Relaxed point defects in AgSnCuZnTe4 (I-4)

Each is one defect in a periodic cell, named by the atoms that it adds and removes. Nearby atoms may have rearranged, and its site needn't be the most stable one. Unless it was free, the lattice is the bulk crystal's, which may come from another functional.

One Te vacancy (Ag6Cu6Sn6Te23Zn6, charge -2), relaxed in r2SCAN:
47
Lattice="3.134 -9.4021 -6.1906 3.134 9.4021 -6.1906 9.4021 -3.134 6.1906" pbc="T T T"
Cu 6.276 -3.191 -9.259
Zn 9.673 -0.283 -9.03
Cu 5.905 3.362 -8.993
Te 7.751 -1.575 -7.912
Te 4.821 -4.714 -7.8
Te 4.647 1.544 -7.829
Ag 9.534 -3.01 -6.293
Ag 3.189 -3.132 -6.232
Ag 3.148 3.233 -6.151
Sn 6.274 0.014 -6.119
Sn 5.94 -6.637 -5.891
Ag 9.361 3.158 -5.941
Te 7.924 -4.739 -4.861
Te 4.692 -1.587 -4.464
Te 10.975 -1.476 -4.511
Te 4.72 4.801 -4.517
Te 14.119 -4.759 -4.416
Te 7.836 1.548 -4.381
Cu 9.318 -6.218 -3.277
Zn 6.416 -3.315 -3.276
Zn 12.445 -3.166 -3.106
Cu 3.193 0.04 -3.098
Cu 9.41 -0.025 -3.043
Zn 6.172 3.184 -3.021
Te 5.017 -5.228 -2.054
Te 7.564 -7.543 -1.884
Te 7.952 4.78 -1.752
Te 10.884 -4.812 -1.72
Te 7.831 -1.599 -1.717
Te 10.956 1.582 -1.697
Te 11.034 -10.914 -1.645
Te 1.64 -1.416 -1.606
Te 4.648 1.589 -1.632
Sn 3.351 -3.333 -0.239
Ag 12.208 5.993 -0.195
Sn 9.323 -9.192 -0.124
Ag 6.274 0.016 -0.052
Sn 9.448 -3.109 -0.024
Sn 9.378 3.14 0.013
Te 4.778 -1.607 1.644
Te 10.997 -7.741 1.713
Te 7.834 -4.596 1.698
Te 11.052 -1.565 1.675
Te 7.789 1.571 1.685
Cu 6.365 -3.015 3.109
Zn 9.502 0.074 3.131
Zn 9.466 -6.121 3.154

One Zn vacancy (Ag6Cu6Sn6Te24Zn5, charge -2), loosely relaxed in r2SCAN:
47
Lattice="3.134 -9.4021 -6.1906 3.134 9.4021 -6.1906 9.4021 -3.134 6.1906" pbc="T T T"
Cu 6.292 -3.199 -9.364
Zn 9.399 -0.031 -9.285
Cu 6.254 3.138 -9.237
Te 4.724 -4.663 -7.865
Te 7.812 -1.66 -7.894
Te 4.74 1.593 -7.8
Ag 9.506 -3.227 -6.27
Sn 6.288 -6.364 -6.236
Sn 12.531 -0.004 -6.193
Sn 6.392 0.003 -6.139
Ag 9.318 3.036 -6.094
Ag 3.204 3.236 -6.083
Sn 6.182 6.261 -6.142
Te 4.64 -7.805 -4.475
Te 7.848 -4.732 -4.547
Te 14.157 -4.733 -4.49
Te 10.93 -1.565 -4.517
Te 4.668 -1.534 -4.517
Te 7.741 1.591 -4.356
Te 4.815 4.689 -4.38
Cu 9.391 0.044 -3.17
Cu 9.383 -6.271 -3.137
Zn 6.256 -3.147 -3.097
Zn 12.576 -3.125 -3.078
Zn 12.506 3.141 -3.068
Cu 3.197 0.039 -3.045
Cu 9.33 6.263 -3.039
Te 4.725 1.679 -1.826
Te 7.813 4.597 -1.83
Te 10.933 -10.999 -1.708
Te 7.839 -7.78 -1.674
Te 10.928 -4.745 -1.706
Te 1.602 -1.507 -1.708
Te 7.865 -1.514 -1.706
Te 10.952 1.508 -1.652
Te 4.663 -4.729 -1.641
Ag 6.169 0.081 -0.098
Sn 9.374 3.228 -0.061
Ag 12.529 -6.266 0.007
Sn 9.383 -3.131 0.005
Te 4.749 -1.564 1.642
Te 7.8 1.605 1.631
Te 10.998 -7.861 1.709
Te 7.754 -4.663 1.698
Te 11.023 -1.597 1.692
Zn 9.41 0.031 3.07
Ag 9.401 -3.134 6.19

One Sn vacancy (Ag6Cu6Sn5Te24Zn6, charge -4), relaxed in r2SCAN:
47
Lattice="3.134 -9.4021 -6.1906 3.134 9.4021 -6.1906 9.4021 -3.134 6.1906" pbc="T T T"
Ag 6.256 -0.008 -12.297
Cu 6.422 -3.088 -9.228
Zn 9.311 -0.193 -9.195
Cu 6.123 3.138 -9.239
Te 4.768 -4.636 -7.875
Te 4.887 1.464 -7.774
Te 7.651 -1.438 -7.741
Ag 9.273 -3.061 -6.288
Ag 3.273 3.041 -6.269
Sn 6.281 -6.313 -6.187
Sn 12.504 0.021 -6.177
Sn 6.284 6.211 -6.188
Ag 3.23 -3.001 -6.138
Ag 9.312 2.993 -6.078
Te 4.819 -1.372 -4.65
Te 7.69 1.343 -4.659
Te 7.832 -4.696 -4.493
Te 10.864 -1.519 -4.534
Te 4.693 4.692 -4.483
Te 4.654 -7.774 -4.439
Te 14.138 -4.726 -4.394
Zn 6.054 -3.049 -3.193
Cu 9.342 0.122 -3.167
Zn 6.463 3.039 -3.217
Cu 9.387 -6.237 -3.101
Cu 3.189 -0.13 -3.148
Zn 12.536 3.101 -3.08
Cu 9.406 6.255 -3.096
Zn 12.59 -2.893 -3.016
Te 7.874 -1.542 -1.764
Te 4.667 1.528 -1.759
Te 10.958 -11.003 -1.681
Te 7.843 -7.816 -1.726
Te 4.68 -4.794 -1.685
Te 10.963 -4.694 -1.721
Te 10.954 1.491 -1.655
Te 7.841 4.754 -1.662
Te 1.583 -1.536 -1.648
Ag 6.302 0.021 -0.071
Sn 9.383 -3.128 -0.014
Sn 9.464 3.195 -0.004
Te 11.031 -7.798 1.625
Te 4.776 -1.586 1.643
Te 7.777 -4.724 1.676
Te 11.038 -1.614 1.689
Te 7.819 1.616 1.668
Zn 9.461 0.012 3.093

One Sn vacancy (Ag6Cu6Sn5Te24Zn6, charge -2, atomic moments summing to 1.4 μB), relaxed in r2SCAN:
47
Lattice="3.134 -9.4021 -6.1906 3.134 9.4021 -6.1906 9.4021 -3.134 6.1906" pbc="T T T"
Ag 6.251 0.002 -12.325
Cu 6.396 -3.109 -9.262
Zn 9.303 -0.147 -9.217
Cu 6.161 3.114 -9.247
Te 4.755 -4.641 -7.885
Te 7.623 -1.462 -7.781
Te 4.905 1.45 -7.795
Ag 9.298 -3.038 -6.265
Ag 3.249 3.027 -6.259
Sn 6.281 -6.29 -6.191
Sn 6.28 6.241 -6.189
Ag 3.244 -3.012 -6.134
Ag 9.277 2.98 -6.096
Te 4.802 -1.379 -4.58
Te 7.649 1.317 -4.622
Te 4.659 -7.781 -4.468
Te 7.855 -4.69 -4.501
Te 10.898 -1.507 -4.517
Te 4.696 4.684 -4.501
Te 14.146 -4.746 -4.446
Zn 6.154 -3.056 -3.155
Cu 9.359 0.113 -3.17
Zn 6.444 3.056 -3.184
Cu 9.381 -6.241 -3.092
Cu 3.181 -0.074 -3.123
Zn 12.542 3.121 -3.086
Zn 12.607 -2.982 -3.03
Te 10.952 -11.004 -1.694
Te 7.83 -7.812 -1.712
Te 4.671 -4.771 -1.694
Te 10.964 -4.714 -1.703
Te 1.593 -1.515 -1.669
Te 7.893 -1.522 -1.727
Te 4.681 1.549 -1.73
Te 10.971 1.487 -1.67
Te 7.841 4.779 -1.671
Ag 6.283 0.008 -0.051
Sn 9.391 -9.38 -0.004
Sn 9.385 -3.138 -0.007
Sn 9.433 3.168 -0.011
Te 11.056 -7.814 1.654
Te 7.767 -4.719 1.669
Te 4.756 -1.577 1.661
Te 11.026 -1.607 1.689
Te 7.794 1.615 1.669
Cu 6.267 -3.14 3.078
Zn 9.429 0.02 3.086

One Sn vacancy (Ag6Cu6Sn5Te24Zn6, charge -3, atomic moments summing to 0.7 μB), relaxed in r2SCAN:
47
Lattice="3.134 -9.4021 -6.1906 3.134 9.4021 -6.1906 9.4021 -3.134 6.1906" pbc="T T T"
Ag 6.254 -0.005 -12.311
Cu 6.145 3.129 -9.253
Cu 6.408 -3.097 -9.244
Zn 9.306 -0.141 -9.219
Te 4.761 -4.631 -7.869
Te 7.625 -1.428 -7.775
Te 4.898 1.467 -7.802
Ag 9.273 -3.047 -6.269
Sn 6.3 -6.298 -6.201
Sn 12.51 0.02 -6.181
Ag 3.26 3.039 -6.239
Sn 6.284 6.224 -6.188
Ag 3.231 -3.003 -6.126
Ag 9.309 3.008 -6.092
Te 4.825 -1.359 -4.665
Te 7.711 1.352 -4.649
Te 4.658 -7.766 -4.472
Te 7.826 -4.684 -4.491
Te 10.872 -1.517 -4.517
Te 4.707 4.687 -4.477
Te 14.141 -4.738 -4.425
Zn 6.044 -3.039 -3.192
Cu 9.348 0.108 -3.155
Zn 6.467 3.029 -3.192
Cu 9.382 -6.229 -3.101
Cu 3.194 -0.14 -3.148
Zn 12.548 3.111 -3.077
Cu 9.411 6.251 -3.099
Zn 12.593 -2.957 -3.03
Te 7.868 -1.546 -1.758
Te 4.669 1.518 -1.758
Te 10.958 -11.003 -1.683
Te 7.84 -7.806 -1.719
Te 4.676 -4.785 -1.683
Te 10.959 -4.704 -1.704
Te 10.968 1.478 -1.663
Te 7.838 4.768 -1.655
Te 1.586 -1.529 -1.647
Ag 6.29 0.006 -0.064
Sn 9.38 -3.122 -0.005
Sn 9.442 3.168 0.005
Te 11.037 -7.806 1.637
Te 7.78 -4.726 1.676
Te 4.765 -1.583 1.666
Te 11.042 -1.623 1.7
Te 7.8 1.606 1.678
Zn 9.459 0.014 3.099

One Sn vacancy (Ag6Cu6Sn5Te24Zn6, charge -1, atomic moments summing to 0.7 μB), relaxed in r2SCAN:
47
Lattice="3.134 -9.4021 -6.1906 3.134 9.4021 -6.1906 9.4021 -3.134 6.1906" pbc="T T T"
Ag 6.248 0.001 -12.336
Cu 6.386 -3.11 -9.28
Cu 6.163 3.098 -9.258
Zn 9.301 -0.129 -9.226
Te 4.759 -4.635 -7.89
Te 7.606 -1.459 -7.804
Te 4.913 1.453 -7.802
Ag 9.291 -3.035 -6.277
Ag 3.24 3.024 -6.259
Sn 6.289 -6.278 -6.191
Sn 6.282 6.245 -6.182
Ag 3.25 -3.012 -6.143
Ag 9.275 2.985 -6.119
Te 4.804 -1.369 -4.585
Te 7.672 1.326 -4.609
Te 4.657 -7.781 -4.488
Te 7.857 -4.672 -4.498
Te 14.144 -4.742 -4.458
Te 10.892 -1.507 -4.52
Te 4.694 4.674 -4.505
Cu 9.371 0.104 -3.153
Zn 6.442 3.058 -3.159
Cu 9.378 -6.238 -3.095
Zn 6.144 -3.049 -3.135
Cu 3.181 -0.077 -3.118
Zn 12.559 3.121 -3.076
Zn 12.6 -2.999 -3.017
Te 10.951 -11.006 -1.695
Te 7.831 -7.807 -1.714
Te 4.663 -4.774 -1.694
Te 10.958 -4.72 -1.699
Te 1.6 -1.51 -1.664
Te 7.894 -1.526 -1.722
Te 10.978 1.485 -1.672
Te 4.678 1.552 -1.732
Te 7.847 4.787 -1.671
Ag 6.268 -0.003 -0.061
Sn 9.399 -9.377 -0.002
Sn 9.385 -3.14 0.01
Sn 9.418 3.154 0.005
Te 11.071 -7.809 1.655
Te 7.767 -4.732 1.675
Te 4.761 -1.577 1.672
Te 11.036 -1.605 1.692
Te 7.777 1.601 1.671
Cu 6.273 -3.145 3.073
Zn 9.425 0.02 3.096

One interstitial Te atom (Ag6Cu6Sn6Te25Zn6, charge -2), loosely relaxed in r2SCAN:
49
Lattice="3.134 -9.4021 -6.1906 3.134 9.4021 -6.1906 9.4021 -3.134 6.1906" pbc="T T T"
Cu 6.47 -2.952 -9.035
Te 4.706 -4.706 -8.065
Te 4.827 1.775 -7.659
Te 8.125 -1.663 -7.629
Ag 3.223 -3.13 -6.321
Sn 6.193 -6.2 -6.194
Sn 6.397 -0.005 -6.187
Sn 12.587 -0.055 -6.145
Ag 9.698 -3.437 -6.037
Ag 9.211 3.264 -5.947
Te 4.697 -1.541 -4.571
Te 7.919 -4.813 -4.454
Te 11.045 -1.621 -4.464
Te 4.527 4.91 -4.528
Te 4.739 -7.841 -4.446
Te 12.464 -6.34 -4.42
Te 7.786 1.55 -4.361
Te 14.543 -4.398 -4.218
Te 10.304 -8.339 -3.941
Zn 6.319 -3.141 -3.155
Cu 3.172 0.052 -3.209
Zn 6.099 3.339 -3.161
Cu 3.194 -6.275 -3.083
Cu 9.514 -0.011 -3.148
Zn 6.374 -9.423 -3.035
Zn 12.772 -2.966 -2.979
Cu 9.114 -6.329 -2.77
Te 11.19 1.493 -1.882
Te 7.891 4.761 -1.906
Te 11.004 -4.771 -1.849
Te 1.723 -1.551 -1.804
Te 7.955 -1.588 -1.751
Te 4.596 1.634 -1.756
Te 4.723 -4.715 -1.696
Te 10.914 -11.286 -1.488
Te 7.641 -7.814 -1.327
Sn 8.625 2.174 -0.809
Ag 6.481 0.242 -0.306
Sn 9.498 -3.224 -0.072
Sn 3.185 -3.102 0.021
Ag 0.274 -0.094 -0.04
Ag 12.44 0.082 0.109
Te 4.843 -1.418 1.525
Te 11.166 -7.871 1.592
Te 7.845 -4.609 1.698
Te 10.926 -1.571 1.674
Zn 9.52 -6.263 2.953
Cu 6.244 -3.009 2.964
Zn 9.209 -0.237 3.216

One interstitial Te atom (Ag6Cu6Sn6Te25Zn6, charge -1, atomic moments summing to 0.7 μB), loosely relaxed in r2SCAN:
49
Lattice="3.134 -9.4021 -6.1906 3.134 9.4021 -6.1906 9.4021 -3.134 6.1906" pbc="T T T"
Cu 6.463 -2.984 -9.065
Te 4.751 -4.702 -7.994
Te 8.094 -1.646 -7.674
Te 4.825 1.764 -7.669
Ag 3.214 -3.133 -6.3
Sn 6.235 -6.232 -6.177
Sn 6.387 -0.003 -6.183
Ag 9.657 -3.389 -6.073
Sn 12.589 -0.069 -6.129
Ag 9.229 3.248 -5.986
Te 4.703 -1.547 -4.57
Te 4.524 4.895 -4.559
Te 4.734 -7.838 -4.453
Te 7.925 -4.793 -4.463
Te 11.044 -1.646 -4.457
Te 12.463 -6.324 -4.429
Te 7.807 1.547 -4.382
Te 14.543 -4.403 -4.242
Te 10.315 -8.328 -3.926
Cu 3.17 0.035 -3.216
Cu 9.516 -0.019 -3.153
Zn 6.108 3.335 -3.173
Zn 6.38 -9.415 -3.053
Cu 3.19 -6.278 -3.08
Zn 6.317 -3.132 -3.133
Zn 12.762 -3.001 -2.952
Cu 9.132 -6.307 -2.79
Te 11.152 1.505 -1.877
Te 7.872 4.763 -1.898
Te 10.994 -4.765 -1.802
Te 1.719 -1.537 -1.797
Te 4.61 1.62 -1.776
Te 4.719 -4.719 -1.7
Te 7.955 -1.575 -1.744
Te 10.919 -11.272 -1.508
Te 7.679 -7.815 -1.361
Sn 8.602 2.197 -0.798
Ag 6.464 0.246 -0.276
Ag 0.253 -0.079 -0.054
Sn 9.473 -3.206 -0.041
Sn 3.183 -3.102 0.011
Ag 12.419 0.074 0.078
Te 4.852 -1.443 1.528
Te 11.154 -7.873 1.608
Te 7.838 -4.633 1.701
Te 10.932 -1.559 1.687
Zn 9.528 -6.26 2.972
Cu 6.248 -3.036 2.973
Zn 9.262 -0.198 3.26

One interstitial Ag atom (Ag7Cu6Sn6Te24Zn6, charge +1), relaxed in r2SCAN:
49
Lattice="3.134 -9.4021 -6.1906 3.134 9.4021 -6.1906 9.4021 -3.134 6.1906" pbc="T T T"
Cu 6.287 -3.131 -9.299
Cu 6.243 3.101 -9.256
Te 4.772 -4.686 -7.9
Te 7.802 -1.597 -7.892
Te 4.68 1.631 -7.835
Ag 3.129 -9.369 -6.18
Sn 6.276 -6.313 -6.195
Ag 3.159 -3.191 -6.222
Ag 9.409 -3.069 -6.18
Sn 6.275 0.013 -6.199
Sn 12.527 -0.004 -6.187
Ag 9.399 3.082 -6.16
Te 7.869 -4.71 -4.557
Te 4.639 -1.551 -4.55
Te 4.657 -7.808 -4.485
Te 10.928 -7.696 -4.453
Te 14.177 -4.687 -4.474
Te 10.917 -1.501 -4.471
Te 7.868 1.521 -4.466
Te 4.635 4.727 -4.536
Zn 6.129 -3.258 -3.218
Zn 6.275 -9.421 -3.119
Zn 12.541 -3.105 -3.105
Zn 6.259 3.157 -3.127
Cu 9.276 -6.183 -3.021
Cu 3.267 -0.056 -2.999
Cu 9.392 0.012 -3.004
Te 7.839 -1.68 -1.771
Te 10.962 1.677 -1.759
Te 10.927 -11.016 -1.692
Te 7.841 -7.816 -1.685
Te 4.66 -4.8 -1.666
Te 10.99 -4.789 -1.715
Te 1.617 -1.491 -1.656
Te 4.752 1.519 -1.665
Te 7.817 4.804 -1.717
Sn 9.405 -3.261 -0.011
Sn 3.151 -3.145 -0.003
Ag 6.424 -0.021 0.002
Ag 9.402 0.008 0.019
Ag 12.388 0.019 0.006
Sn 9.404 3.28 -0.011
Te 4.768 -1.571 1.649
Te 11.048 -7.89 1.67
Te 7.765 -4.705 1.704
Te 11.008 -1.686 1.756
Zn 9.554 -6.177 2.984
Cu 6.252 -3.115 3.075
Zn 9.391 0.003 3.142

One interstitial Zn atom (Ag6Cu6Sn6Te24Zn7, charge +1, atomic moments summing to 0.7 μB), relaxed in r2SCAN:
49
Lattice="3.134 -9.4021 -6.1906 3.134 9.4021 -6.1906 9.4021 -3.134 6.1906" pbc="T T T"
Cu 6.292 -3.106 -9.28
Cu 6.256 3.1 -9.235
Te 7.795 -1.569 -7.874
Te 4.802 -4.65 -7.848
Te 4.658 1.66 -7.822
Ag 3.176 -9.339 -6.205
Sn 6.3 -6.305 -6.186
Sn 6.243 0.028 -6.19
Sn 12.524 0.007 -6.17
Ag 9.431 3.079 -6.178
Ag 9.369 -3.029 -6.127
Te 4.671 -7.796 -4.48
Te 7.882 -4.72 -4.521
Te 14.241 -4.635 -4.478
Te 4.608 -1.531 -4.539
Te 7.847 1.547 -4.492
Te 4.636 4.767 -4.533
Te 10.916 -1.483 -4.447
Zn 6.122 -3.235 -3.223
Zn 6.28 -9.411 -3.113
Cu 9.34 -6.292 -3.132
Zn 12.562 -3.101 -3.117
Zn 6.24 3.163 -3.14
Cu 9.353 6.288 -3.073
Cu 3.21 -0.011 -3.037
Cu 9.347 0.025 -3.02
Te 11.088 -4.926 -1.889
Te 7.877 -1.682 -1.755
Te 10.91 -11.018 -1.669
Te 7.87 -7.809 -1.706
Te 4.677 -4.786 -1.661
Te 1.612 -1.494 -1.68
Te 4.732 1.519 -1.685
Te 10.876 1.647 -1.695
Te 7.736 4.845 -1.696
Zn 9.402 -0.07 -0.076
Ag 6.395 -0.045 -0.058
Ag 12.537 -6.31 -0.009
Sn 9.432 -3.468 -0.033
Sn 3.163 -3.117 -0.007
Ag 12.384 0.054 0.041
Sn 9.405 3.393 -0.006
Te 7.931 1.582 1.631
Te 11.053 -7.892 1.695
Te 4.782 -1.557 1.658
Te 10.917 -1.597 1.72
Te 7.701 -4.785 1.824
Zn 9.535 -6.211 3.005
Zn 9.44 0.002 3.27

One interstitial Sn atom (Ag6Cu6Sn7Te24Zn6, charge +1, atomic moments summing to 0.7 μB), relaxed in r2SCAN:
49
Lattice="3.134 -9.4021 -6.1906 3.134 9.4021 -6.1906 9.4021 -3.134 6.1906" pbc="T T T"
Cu 6.294 -3.123 -9.292
Cu 6.218 3.158 -9.286
Zn 9.276 0.108 -9.178
Te 4.71 1.614 -7.885
Te 4.775 -4.574 -7.797
Te 7.781 -1.604 -7.845
Sn 6.285 -6.247 -6.161
Sn 6.23 0.016 -6.177
Ag 3.146 3.125 -6.174
Sn 6.238 6.228 -6.231
Ag 9.378 -3.104 -6.148
Sn 12.441 0.051 -6.099
Te 4.62 -7.755 -4.501
Te 7.856 -4.686 -4.474
Te 14.212 -4.73 -4.536
Te 4.607 -1.508 -4.508
Te 7.853 1.574 -4.535
Te 4.656 4.738 -4.503
Te 10.882 -1.543 -4.446
Zn 12.596 -3.138 -3.158
Cu 9.34 -6.262 -3.128
Zn 6.214 -3.082 -3.121
Cu 9.364 0.06 -3.128
Zn 6.289 3.169 -3.13
Cu 9.334 6.256 -3.062
Cu 3.157 -0.006 -3.049
Zn 12.504 3.102 -3.003
Te 11.11 -4.905 -1.892
Te 7.85 -1.506 -1.78
Te 7.847 -7.765 -1.685
Te 4.662 -4.734 -1.733
Te 1.598 -1.525 -1.696
Te 10.925 1.471 -1.654
Te 4.652 1.604 -1.729
Te 7.805 4.757 -1.641
Te 10.921 -10.971 -1.547
Sn 9.593 -3.327 -0.105
Ag 6.158 0.134 -0.07
Ag 6.209 -6.257 -0.047
Ag 0.076 -0.025 0.017
Sn 9.444 3.163 -0.032
Ag 12.502 -6.259 0.059
Sn 7.704 -1.579 1.506
Te 10.971 -7.826 1.72
Te 4.577 -1.534 1.724
Te 7.827 1.644 1.698
Te 7.718 -4.826 1.761
Te 11.108 -1.554 1.775
Zn 9.549 0.06 3.22

Te in place of one Ag atom (Ag5Cu6Sn6Te25Zn6, charge +3), loosely relaxed in r2SCAN:
48
Lattice="3.134 -9.4021 -6.1906 3.134 9.4021 -6.1906 9.4021 -3.134 6.1906" pbc="T T T"
Cu 6.319 -3.171 -9.272
Cu 6.219 3.168 -9.257
Zn 9.436 -0.081 -9.173
Te 4.707 -4.631 -7.88
Te 4.724 1.615 -7.874
Te 7.79 -1.634 -7.845
Sn 6.339 -6.214 -6.269
Ag 9.398 -3.16 -6.173
Ag 3.136 -3.099 -6.189
Te 15.647 -3.142 -6.154
Sn 6.259 0.013 -6.179
Ag 3.137 3.128 -6.195
Ag 9.376 3.135 -6.175
Sn 12.469 0.029 -6.132
Sn 6.318 6.188 -6.116
Te 7.869 -4.727 -4.474
Te 4.662 -1.551 -4.51
Te 10.875 -1.551 -4.49
Te 7.879 1.543 -4.507
Te 4.643 4.69 -4.5
Te 4.722 -7.706 -4.397
Te 14.033 -4.849 -4.361
Zn 12.461 3.083 -3.173
Cu 9.386 -6.249 -3.094
Zn 6.281 -3.101 -3.088
Cu 3.177 0.016 -3.126
Cu 9.379 0.008 -3.104
Zn 6.275 3.112 -3.115
Cu 9.342 6.255 -3.139
Zn 12.459 -3.053 -3.015
Te 10.821 -10.884 -1.845
Te 1.736 -1.64 -1.796
Te 7.859 -7.768 -1.693
Te 10.933 -4.755 -1.685
Te 4.685 -4.741 -1.714
Te 7.864 -1.511 -1.689
Te 4.703 1.498 -1.695
Te 10.959 1.482 -1.713
Te 7.828 4.753 -1.707
Sn 9.364 3.079 -0.1
Sn 9.398 -3.126 -0.01
Ag 6.313 0.018 0.001
Te 11.026 -7.851 1.66
Te 7.779 -4.664 1.676
Te 11.042 -1.608 1.666
Te 4.752 -1.541 1.681
Te 7.793 1.628 1.704
Zn 9.509 0.054 2.981

Te in place of one Ag atom (Ag5Cu6Sn6Te25Zn6, charge +1), relaxed in r2SCAN:
48
Lattice="3.134 -9.4021 -6.1906 3.134 9.4021 -6.1906 9.4021 -3.134 6.1906" pbc="T T T"
Cu 6.182 -3.142 -9.287
Zn 9.436 -0.123 -9.182
Cu 6.146 3.172 -9.209
Te 4.692 -4.652 -7.859
Te 7.785 -1.672 -7.875
Te 4.69 1.568 -7.852
Sn 6.318 -6.214 -6.207
Ag 9.424 -3.121 -6.171
Sn 6.317 0.01 -6.207
Ag 3.13 3.102 -6.162
Ag 9.355 3.111 -6.178
Sn 12.429 0.004 -6.097
Sn 6.265 6.141 -6.108
Te 4.718 -1.564 -4.561
Te 7.911 -4.706 -4.48
Te 14.12 -4.718 -4.49
Te 7.883 1.533 -4.467
Te 10.89 -1.581 -4.418
Te 4.594 4.682 -4.43
Te 4.778 -7.653 -4.311
Cu 3.254 0.035 -3.224
Cu 9.368 -6.282 -3.081
Zn 12.521 -3.217 -3.06
Zn 6.284 -3.138 -3.097
Cu 9.39 -0.004 -3.051
Zn 6.266 3.111 -3.075
Zn 12.417 3.086 -3.122
Cu 9.307 6.246 -3.116
Te 10.737 -10.823 -1.862
Te 1.847 -1.733 -1.907
Te 7.828 -7.806 -1.671
Te 4.671 -4.765 -1.701
Te 10.904 -4.782 -1.66
Te 7.845 -1.537 -1.671
Te 4.673 1.505 -1.683
Te 7.834 4.728 -1.668
Te 10.919 1.51 -1.63
Te 0.555 0.503 -0.51
Ag 12.508 -6.266 0.024
Sn 9.377 -3.159 0.004
Ag 6.269 -0.013 -0.007
Sn 9.394 3.159 0.043
Te 4.716 -1.587 1.649
Te 10.976 -7.856 1.689
Te 7.735 -4.674 1.693
Te 10.987 -1.617 1.697
Te 7.742 1.605 1.667
Zn 9.431 0.082 3.009

Te in place of one Cu atom (Ag6Cu5Sn6Te25Zn6, charge +3), relaxed in r2SCAN:
48
Lattice="3.134 -9.4021 -6.1906 3.134 9.4021 -6.1906 9.4021 -3.134 6.1906" pbc="T T T"
Cu 6.238 -3.126 -9.3
Zn 9.53 -0.132 -9.144
Te 4.721 -4.662 -7.904
Te 7.807 -1.666 -7.89
Te 4.494 1.383 -7.684
Sn 6.365 -6.191 -6.28
Ag 3.252 -3.051 -6.266
Sn 12.476 -0.071 -6.261
Ag 9.412 -3.167 -6.183
Sn 6.37 -0.084 -6.116
Ag 9.468 3.063 -6.098
Sn 6.17 6.341 -6.09
Te 4.904 -8.094 -4.711
Te 7.897 -4.738 -4.481
Te 14.142 -4.737 -4.526
Te 4.65 -1.526 -4.468
Te 10.882 -1.521 -4.504
Te 7.877 1.553 -4.468
Te 4.634 4.72 -4.459
Te 3.128 -6.292 -3.156
Zn 12.415 -3.246 -3.243
Zn 6.375 -3.038 -3.186
Cu 9.404 -6.289 -3.107
Cu 3.145 0.034 -3.09
Cu 9.391 0.015 -3.085
Zn 6.268 3.137 -3.078
Cu 9.373 6.273 -3.071
Zn 12.4 3.235 -2.979
Te 10.947 -11.007 -1.729
Te 7.851 -7.773 -1.693
Te 10.913 -4.768 -1.691
Te 1.619 -1.518 -1.72
Te 7.88 -1.498 -1.658
Te 4.707 1.502 -1.698
Te 10.93 1.51 -1.672
Te 7.853 4.739 -1.69
Te 4.866 -4.577 -1.493
Ag 12.464 6.214 -0.079
Sn 9.415 -3.131 0.008
Ag 6.291 0.019 0.009
Sn 9.372 3.127 -0.007
Ag 12.476 0.065 0.08
Te 10.781 -7.549 1.456
Te 7.76 -4.626 1.693
Te 4.788 -1.592 1.671
Te 11.01 -1.597 1.71
Te 7.788 1.595 1.69
Zn 9.398 0.015 3.062

Te in place of one Cu atom (Ag6Cu5Sn6Te25Zn6, charge +1), loosely relaxed in r2SCAN:
48
Lattice="3.134 -9.4021 -6.1906 3.134 9.4021 -6.1906 9.4021 -3.134 6.1906" pbc="T T T"
Te 5.851 2.432 -9.955
Cu 6.258 -3.139 -9.262
Zn 9.573 -0.114 -9.135
Te 7.818 -1.636 -7.869
Te 4.744 -4.678 -7.84
Te 4.468 1.39 -7.686
Sn 6.395 -6.24 -6.209
Ag 3.237 -3.067 -6.189
Sn 12.494 0.027 -6.195
Ag 9.399 -3.132 -6.129
Sn 6.393 -0.02 -6.106
Ag 3.125 3.286 -6.096
Te 5.081 -8.346 -4.899
Te 14.118 -4.755 -4.465
Te 4.717 -1.504 -4.464
Te 10.92 -1.503 -4.47
Te 7.957 1.626 -4.502
Te 4.721 4.82 -4.488
Te 7.877 -4.698 -4.419
Cu 9.344 -6.31 -3.071
Zn 12.376 -3.275 -3.141
Cu 3.191 0.056 -3.108
Cu 9.418 0.061 -3.088
Zn 6.314 3.184 -3.119
Zn 6.292 -3.094 -2.972
Zn 12.411 3.285 -2.974
Cu 9.42 6.255 -3.044
Te 1.639 -1.497 -1.751
Te 10.925 -10.953 -1.699
Te 4.616 -4.618 -1.695
Te 7.922 -1.472 -1.67
Te 4.761 1.558 -1.728
Te 10.932 1.566 -1.653
Te 7.787 -7.746 -1.629
Te 10.874 -4.82 -1.638
Te 7.861 4.774 -1.647
Ag 12.343 6.094 -0.16
Ag 6.196 -6.102 -0.04
Sn 9.422 -3.095 0.026
Sn 3.198 -3.023 0.022
Ag 6.302 0.026 -0.005
Sn 9.358 3.134 0.038
Te 10.813 -7.586 1.603
Te 7.765 -4.613 1.685
Te 4.872 -1.587 1.728
Te 11.052 -1.558 1.696
Te 7.781 1.597 1.735
Zn 9.429 0.011 3.094
